Relaxed surfaces of Tc3Hf2Sc4Al3 (P4/mmm)

Miller indices refer to the conventional cell with roughly a = 3.3 Å, c = 20.0 Å. A slab's termination, or an adsorbate's site, needn't be the most stable one. Unless it was free, the lattice is the bulk crystal's, which may come from another functional.

A (001) slab (3 Al, 2 Hf, 4 Sc and 3 Tc atoms), relaxed in r2SCAN with the first 6 atoms held:
12
Lattice="3.2895 0 0 0 3.2895 0 0 0 33.411" pbc="T T F"
Tc 0 0 12.221
Hf 1.645 1.645 13.834
Tc 0 0 15.46
Sc 1.645 1.645 16.943
Al 0 0 18.696
Sc 1.645 1.645 20.512
Sc 1.645 1.645 7.504
Tc 0 0 8.978
Hf 1.645 1.645 10.609
Al 0 0 22.297
Sc 1.645 1.645 24.077
Al 0 0 25.678
